Relaxed surfaces of Ni2AuPd2 (P-3m1)

Miller indices refer to the conventional cell with roughly a = 2.8 Å, c = 10.7 Å. A slab's termination, or an adsorbate's site, needn't be the most stable one. Unless it was free, the lattice is the bulk crystal's, which may come from another functional.

A (0001) slab (2 Au, 4 Ni and 4 Pd atoms), relaxed in r2SCAN:
10
Lattice="2.7645 0 0 -1.3822 2.3941 0 0 0 33.3262" pbc="T T F"
Pd 0 1.596 7.162
Ni 1.382 0.798 9.132
Au 0 0 11.317
Ni 0 1.596 13.504
Pd 1.382 0.798 15.496
Pd 0 1.596 17.83
Ni 1.382 0.798 19.823
Au 0 0 22.009
Ni 0 1.596 24.195
Pd 1.382 0.798 26.163

A (01-11) slab (10 Au, 20 Ni and 20 Pd atoms), relaxed in r2SCAN with the first 14 atoms held:
50
Lattice="2.7645 0 0 0 21.9138 0 0 0 24.9147" pbc="T T F"
Pd 0 5.471 10.766
Pd 1.382 16.428 10.766
Pd 0 8.101 11.813
Pd 1.382 19.058 11.813
Ni 1.382 10.221 12.156
Ni 0 21.178 12.156
Au 1.382 1.569 12.457
Au 0 12.526 12.457
Ni 0 3.874 12.759
Ni 1.382 14.831 12.759
Pd 1.382 5.994 13.102
Pd 0 16.951 13.102
Pd 1.382 8.625 14.149
Pd 0 19.581 14.149
Pd 0 7.189 7.241
Pd 1.382 18.146 7.241
Au 1.382 0.607 7.61
Au 0 11.564 7.61
Ni 1.382 9.291 7.671
Ni 0 20.248 7.671
Ni 0 2.867 8.244
Ni 1.382 13.824 8.244
Pd 1.382 4.984 8.382
Pd 0 15.941 8.382
Pd 1.382 7.583 9.538
Pd 0 18.539 9.538
Ni 0 9.715 9.826
Ni 1.382 20.672 9.826
Au 0 0.998 10.089
Au 1.382 11.955 10.089
Ni 1.382 3.355 10.404
Ni 0 14.312 10.404
Ni 0 10.74 14.511
Ni 1.382 21.697 14.511
Au 0 2.14 14.826
Au 1.382 13.097 14.826
Ni 1.382 4.381 15.088
Ni 0 15.338 15.088
Pd 0 6.513 15.377
Pd 1.382 17.47 15.377
Pd 0 9.111 16.533
Pd 1.382 20.068 16.533
Ni 0 0.272 16.671
Ni 1.382 11.228 16.671
Ni 0 4.804 17.244
Ni 1.382 15.761 17.244
Au 1.382 2.531 17.305
Au 0 13.488 17.305
Pd 1.382 6.907 17.674
Pd 0 17.864 17.674

A (10-10) slab (10 Au, 20 Ni and 20 Pd atoms), relaxed in r2SCAN:
50
Lattice="2.7645 0 0 0 21.3842 0 0 0 27.0487" pbc="T T F"
Pd 1.382 18.074 7.481
Pd 0 15.67 7.789
Ni 1.382 13.627 7.991
Au 1.382 0.551 8.187
Au 1.382 11.078 8.509
Ni 0 19.781 8.779
Ni 0 2.271 9.594
Pd 0 6.548 9.607
Pd 0 17.438 9.783
Ni 0 12.877 9.859
Pd 1.382 4.244 10.216
Pd 1.382 14.975 10.226
Ni 1.382 8.468 10.447
Ni 1.382 19.287 10.77
Au 0 0.09 10.995
Au 0 10.574 11.025
Ni 1.382 2.202 11.859
Pd 1.382 6.527 11.993
Ni 1.382 12.851 11.959
Pd 1.382 17.162 12.121
Pd 0 4.204 12.596
Pd 0 14.845 12.667
Ni 0 8.52 12.785
Ni 0 19.2 12.892
Au 1.382 0 13.524
Au 1.382 10.692 13.524
Ni 0 2.184 14.156
Ni 0 12.864 14.264
Pd 0 6.539 14.382
Pd 0 17.18 14.453
Pd 1.382 4.223 14.928
Ni 1.382 8.533 15.089
Pd 1.382 14.857 15.056
Ni 1.382 19.182 15.189
Au 0 10.811 16.024
Au 0 21.294 16.054
Ni 1.382 2.097 16.279
Ni 1.382 12.916 16.601
Pd 1.382 6.409 16.823
Pd 1.382 17.141 16.832
Ni 0 8.507 17.19
Pd 0 3.946 17.266
Pd 0 14.836 17.442
Ni 0 19.113 17.455
Ni 0 1.604 18.27
Au 1.382 10.306 18.54
Au 1.382 20.834 18.861
Ni 1.382 7.758 19.058
Pd 0 5.715 19.26
Pd 1.382 3.31 19.567

A (01-12) slab (10 Au, 20 Ni and 20 Pd atoms), relaxed in r2SCAN:
50
Lattice="2.7645 0 0 0 23.4306 0 0 0 23.5212" pbc="T T F"
Au 0 1.956 7.218
Pd 0 6.416 7.19
Au 0 13.671 7.218
Pd 0 18.131 7.19
Ni 1.382 4.307 7.377
Ni 1.382 16.022 7.377
Pd 0 9.266 7.662
Ni 1.382 11.433 7.672
Pd 0 20.981 7.662
Ni 1.382 23.149 7.672
Pd 1.382 7.43 9.33
Pd 1.382 19.146 9.33
Ni 0 5.274 9.431
Ni 0 16.989 9.431
Au 1.382 2.869 9.559
Au 1.382 14.584 9.559
Ni 0 0.609 9.712
Ni 0 12.324 9.712
Pd 1.382 10.18 9.858
Pd 1.382 21.895 9.858
Pd 0 8.362 11.519
Pd 0 20.078 11.519
Ni 1.382 6.217 11.593
Ni 1.382 17.932 11.593
Au 0 3.914 11.761
Au 0 15.629 11.761
Ni 1.382 1.611 11.929
Ni 1.382 13.326 11.929
Pd 0 11.181 12.002
Pd 0 22.897 12.002
Pd 1.382 9.364 13.663
Pd 1.382 21.079 13.663
Ni 0 7.219 13.809
Ni 0 18.934 13.809
Au 1.382 4.96 13.962
Au 1.382 16.675 13.962
Ni 0 2.554 14.091
Ni 0 14.269 14.091
Pd 1.382 0.398 14.191
Pd 1.382 12.113 14.191
Ni 1.382 8.11 15.849
Ni 1.382 19.825 15.849
Pd 0 10.278 15.86
Pd 0 21.993 15.86
Ni 1.382 3.521 16.144
Ni 1.382 15.236 16.144
Pd 0 1.413 16.331
Au 0 5.872 16.303
Pd 0 13.128 16.331
Au 0 17.588 16.303
